Relaxed structures: GaGeTe on PtS2

In the stack, the two sheets are strained by up to about 3% to share a cell.

The stack (Ga6Ge6Pt4S8Te6), relaxed in r2SCAN+rVV10:
30
Lattice="7.0329 0 0 -3.5165 6.0907 0 0 0 28.295" pbc="T T F"
S -0.001 2.03 6.998
S 3.517 2.03 6.998
S -1.758 5.078 6.997
S 1.759 5.075 6.997
Pt 0.001 0 8.246
Pt 3.516 -0.001 8.246
Pt -1.758 3.046 8.246
Pt 1.758 3.046 8.246
S 1.76 1.011 9.494
S 5.276 1.021 9.491
S 0.002 4.06 9.5
S 3.512 4.059 9.497
Te 4.997 0.165 13.126
Te 1.481 2.204 13.123
Te -2.031 4.231 13.122
Ga 0.309 0.17 14.382
Ga 3.825 2.2 14.382
Ga 0.309 4.23 14.384
Ge 0.31 0.17 16.81
Ge 3.827 2.2 16.81
Ge 0.31 4.23 16.809
Ge 2.655 0.17 17.608
Ge -0.862 2.2 17.608
Ge 2.655 4.231 17.608
Ga 2.653 0.17 20.036
Ga -0.864 2.2 20.036
Ga 2.653 4.23 20.036
Te 4.999 0.17 21.293
Te 1.482 2.2 21.293
Te -2.034 4.231 21.293
